Relaxed surfaces of Ba2Y2Sc6In2Al2O3 (I4/mmm)

Miller indices refer to the conventional cell with roughly a = 4.6 Å, c = 35.5 Å. A slab's termination, or an adsorbate's site, needn't be the most stable one. Unless it was free, the lattice is the bulk crystal's, which may come from another functional.

A (001) slab (2 Al, 2 Ba, 2 In, 3 O, 6 Sc and 2 Y atoms), relaxed in r2SCAN:
17
Lattice="4.602 0 0 0 4.602 0 0 0 30.8381" pbc="T T F"
Ba 0 0 7.909
Al 2.301 2.301 9.071
Sc 2.301 0 10.856
Sc 0 2.301 10.856
O 0 0 11.025
Sc 0 0 13.134
In 2.301 2.301 13.089
O 0 0 15.419
Y 2.301 0 15.419
Y 0 2.301 15.419
Sc 0 0 17.704
In 2.301 2.301 17.749
O 0 0 19.813
Sc 2.301 0 19.982
Sc 0 2.301 19.982
Al 2.301 2.301 21.767
Ba 0 0 22.929

A (001) slab with Ba2 beyond the crystal's formula (4 Al, 6 Ba, 4 In, 6 O, 12 Sc and 4 Y atoms), relaxed in r2SCAN:
36
Lattice="4.602 0 0 0 9.2039 0 0 0 36.7002" pbc="T T F"
Ba 0 0 8.241
Ba 2.301 2.425 10.874
Ba 2.301 6.779 10.874
Al 0 0 11.889
Al 0 4.602 12.102
Sc 2.301 0 13.733
Sc 0 2.275 13.797
Sc 0 6.929 13.797
Sc 2.301 4.602 13.855
O 2.301 2.276 13.956
O 2.301 6.928 13.956
In 0 0 16.029
In 0 4.602 16.01
Sc 2.301 2.245 16.067
Sc 2.301 6.959 16.067
Y 2.301 4.602 18.3
Y 2.301 0 18.401
Y 0 2.301 18.35
O 2.301 2.301 18.35
Y 0 6.903 18.35
O 2.301 6.903 18.35
Sc 2.301 2.357 20.633
Sc 2.301 6.847 20.633
In 0 0 20.69
In 0 4.602 20.672
O 2.301 2.326 22.744
O 2.301 6.878 22.744
Sc 2.301 0 22.845
Sc 0 2.327 22.903
Sc 0 6.877 22.903
Sc 2.301 4.602 22.967
Al 0 0 24.598
Al 0 4.602 24.811
Ba 2.301 2.177 25.826
Ba 2.301 7.027 25.826
Ba 0 4.602 28.459

A (001) slab with Ba2 beyond the crystal's formula (2 Al, 4 Ba, 2 In, 3 O, 6 Sc and 2 Y atoms), relaxed in r2SCAN:
19
Lattice="4.602 0 0 0 4.602 0 0 0 36.7002" pbc="T T F"
Ba 0 0 7.965
Ba 2.301 2.301 10.883
Al 0 0 11.967
Sc 2.301 0 13.786
Sc 0 2.301 13.786
O 2.301 2.301 13.958
In 0 0 16.017
Sc 2.301 2.301 16.066
Y 2.301 0 18.35
Y 0 2.301 18.35
O 2.301 2.301 18.35
Sc 2.301 2.301 20.634
In 0 0 20.684
O 2.301 2.301 22.742
Sc 2.301 0 22.914
Sc 0 2.301 22.914
Al 0 0 24.733
Ba 2.301 2.301 25.817
Ba 0 0 28.735
